Relaxed structures from a DFT study of Y on Si's site in SiGe (F-43m); an ordered alloy

They can include metastable forms, forms that only their symmetry keeps from distorting, and reference structures, such as a clean host or a free molecule. Many lattices were held, and may come from another functional. Learned potentials proposed many of the starting structures, and made any amorphous part.

A supercell with the defect (108 Ge, 107 Si and 1 Y atoms, charge -1), relaxed in r2SCAN:
216
Lattice="-0.0001 0 -16.6403 16.6402 0 0.0001 0 -16.6402 0" pbc="T T T"
Ge 11.095 -16.638 -16.637
Ge 13.848 -13.841 -16.637
Ge 2.776 -8.318 -16.638
Ge 13.862 -8.329 -16.633
Ge 0.031 -5.553 -16.601
Ge 11.084 -5.551 -16.631
Ge 13.862 -2.739 -16.597
Ge 0.006 -0.004 -16.631
Si 1.37 -15.26 -15.261
Si 6.925 -15.26 -15.259
Si 4.155 -12.487 -15.258
Si 9.702 -12.481 -15.254
Si 1.387 -9.707 -15.254
Si 6.931 -9.709 -15.255
Si 4.163 -6.931 -15.251
Si 6.933 -4.161 -15.251
Si 4.133 -1.412 -15.281
Si 9.705 -1.387 -15.254
Si 12.48 -15.249 -15.249
Si 15.251 -12.477 -15.249
Si 12.478 -9.713 -15.248
Si 9.699 -6.933 -15.248
Si 15.251 -6.938 -15.249
Si 1.433 -4.157 -15.24
Si 12.477 -4.161 -15.247
Si 15.248 -1.336 -15.225
Ge 0.003 -13.87 -13.869
Ge 5.545 -13.87 -13.869
Ge 11.089 -13.867 -13.866
Ge 2.773 -11.098 -13.868
Ge 8.317 -11.095 -13.866
Ge 13.866 -11.094 -13.861
Ge -0.002 -8.324 -13.863
Ge 5.546 -8.324 -13.867
Ge 11.092 -8.321 -13.865
Ge 8.317 -5.548 -13.863
Ge 13.869 -5.546 -13.863
Ge 0.002 -2.773 -13.878
Ge 5.535 -2.768 -13.879
Ge 11.089 -2.775 -13.863
Ge 2.771 -0.006 -13.881
Ge 8.316 -0.001 -13.868
Ge 13.846 -16.636 -13.836
Ge 2.773 -5.56 -13.848
Si 4.154 -15.26 -12.489
Si 9.703 -15.254 -12.481
Si 15.252 -15.247 -12.476
Si 1.383 -12.484 -12.485
Si 6.931 -12.482 -12.483
Si 12.478 -12.48 -12.479
Si 4.159 -9.709 -12.482
Si 9.705 -9.707 -12.479
Si 15.251 -9.708 -12.476
Si 1.386 -6.942 -12.472
Si 6.932 -6.935 -12.481
Si 12.479 -6.934 -12.48
Si 4.162 -4.161 -12.481
Si 9.704 -4.161 -12.478
Si 15.259 -4.154 -12.482
Si 1.385 -1.387 -12.487
Si 6.923 -1.39 -12.49
Si 12.466 -1.387 -12.467
Ge 2.773 -13.869 -11.098
Ge 8.319 -13.866 -11.095
Ge 13.866 -13.862 -11.092
Ge 0.001 -11.101 -11.099
Ge 5.547 -11.095 -11.096
Ge 11.095 -11.091 -11.09
Ge 2.773 -8.325 -11.092
Ge 8.322 -8.319 -11.091
Ge 13.868 -8.317 -11.09
Ge 0.001 -5.547 -11.092
Ge 5.551 -5.548 -11.096
Ge 11.097 -5.547 -11.091
Ge 2.773 -2.772 -11.097
Ge 8.31 -2.772 -11.104
Ge 13.867 -2.774 -11.091
Ge 0.002 -0.001 -11.096
Ge 5.545 -0.001 -11.098
Ge 11.088 0 -11.089
Si 1.387 -15.254 -9.709
Si 6.932 -15.254 -9.711
Si 12.48 -15.248 -9.711
Si 4.16 -12.481 -9.711
Si 9.706 -12.479 -9.707
Si 15.251 -12.477 -9.706
Si 1.389 -9.721 -9.723
Si 6.934 -9.707 -9.708
Si 12.481 -9.704 -9.704
Si 4.166 -6.933 -9.714
Si 9.709 -6.932 -9.705
Si 15.254 -6.931 -9.705
Si 1.39 -4.159 -9.708
Si 6.936 -4.161 -9.709
Si 12.482 -4.16 -9.705
Si 4.159 -1.387 -9.709
Si 9.69 -1.385 -9.724
Si 15.254 -1.385 -9.707
Ge 2.777 -16.638 -8.319
Ge 13.864 -16.635 -8.326
Ge 0 -13.865 -8.324
Ge 5.548 -13.867 -8.324
Ge 11.095 -13.865 -8.318
Ge 2.774 -11.091 -8.327
Ge 8.323 -11.091 -8.319
Ge 13.868 -11.091 -8.316
Ge 0 -8.348 -8.346
Ge 5.548 -8.321 -8.322
Ge 11.098 -8.316 -8.315
Ge 2.783 -5.551 -8.329
Ge 8.323 -5.547 -8.317
Ge 13.875 -5.539 -8.312
Ge 0 -2.777 -8.322
Ge 5.55 -2.775 -8.324
Ge 11.066 -2.775 -8.348
Ge 8.324 0 -8.326
Si 1.412 -6.984 -6.989
Si 12.428 -1.365 -6.986
Si 15.254 -15.251 -6.934
Si 4.165 -15.249 -6.934
Si 9.703 -15.248 -6.934
Si 1.387 -12.468 -6.946
Si 6.934 -12.48 -6.936
Si 12.481 -12.48 -6.932
Si 4.165 -9.713 -6.935
Si 9.71 -9.704 -6.933
Si 15.255 -9.705 -6.929
Si 6.933 -6.934 -6.934
Si 12.487 -6.928 -6.926
Si 4.166 -4.161 -6.937
Si 9.709 -4.16 -6.932
Si 15.264 -4.153 -6.917
Si 1.389 -1.387 -6.936
Si 6.946 -1.387 -6.947
Ge 5.577 -16.636 -5.567
Ge 2.777 -13.841 -5.566
Ge 2.781 -8.329 -5.551
Ge 0.056 -5.591 -5.593
Ge 2.817 -2.738 -5.552
Ge 13.819 -2.727 -5.594
Ge 0.038 -16.606 -5.545
Ge 11.087 -16.635 -5.549
Ge 8.321 -13.862 -5.547
Ge 13.871 -13.865 -5.543
Ge 0.002 -11.095 -5.544
Ge 5.552 -11.094 -5.547
Ge 11.098 -11.091 -5.545
Ge 8.324 -8.317 -5.546
Ge 13.878 -8.311 -5.535
Ge 5.551 -5.546 -5.544
Ge 11.101 -5.539 -5.539
Ge 8.322 -2.774 -5.546
Si 12.48 -15.251 -4.16
Si 1.442 -15.23 -4.159
Si 6.938 -15.247 -4.162
Si 4.165 -12.477 -4.162
Si 9.707 -12.477 -4.163
Si 15.261 -12.485 -4.152
Si 1.389 -9.706 -4.16
Si 6.937 -9.708 -4.163
Si 12.484 -9.705 -4.159
Si 4.164 -6.938 -4.162
Si 9.709 -6.931 -4.16
Si 1.464 -4.191 -4.194
Si 6.931 -4.154 -4.155
Si 9.707 -1.385 -4.16
Si 4.189 -1.336 -4.166
Si 15.216 -1.323 -4.198
Si 15.264 -6.909 -4.15
Si 12.496 -4.153 -4.15
Ge 15.846 -3.58 -3.568
Ge 0.005 -13.88 -2.769
Ge 5.544 -13.87 -2.77
Ge 11.09 -13.865 -2.773
Ge 2.775 -11.095 -2.772
Ge 8.315 -11.101 -2.773
Ge 13.869 -11.095 -2.771
Ge 5.551 -8.324 -2.775
Ge 11.067 -8.348 -2.774
Ge 16.638 -8.321 -2.776
Ge 8.322 -5.547 -2.772
Ge 5.536 -2.773 -2.771
Ge 11.091 -2.777 -2.773
Ge 2.783 -0.003 -2.767
Ge 8.318 -0.001 -2.771
Ge 13.869 -16.606 -2.735
Ge 2.813 -5.554 -2.743
Ge 13.821 -5.591 -2.717
Y 0.854 -1.832 -1.92
Si 4.153 -15.26 -1.403
Si 9.705 -15.254 -1.387
Si 1.386 -12.483 -1.387
Si 6.929 -12.484 -1.39
Si 12.467 -12.468 -1.387
Si 4.16 -9.707 -1.387
Si 9.69 -9.721 -1.385
Si 15.253 -9.706 -1.384
Si 12.424 -6.984 -1.361
Si 1.386 -6.934 -1.387
Si 6.942 -6.942 -1.387
Si 9.705 -4.159 -1.383
Si 6.927 -1.387 -1.388
Si 12.478 -1.387 -1.385
Si 15.254 -15.23 -1.331
Si 4.174 -4.157 -1.34
Si 15.22 -4.191 -1.309
Ge 2.77 -13.878 -0.003
Ge 8.316 -13.869 0
Ge 0.002 -11.096 0.001
Ge 5.545 -11.098 0
Ge 11.086 -11.091 0
Ge 8.322 -8.325 0
Ge 5.566 -5.56 0
Ge 2.735 -2.755 -0.038
Ge 8.316 -2.772 0
Ge 5.533 -0.006 -0.002
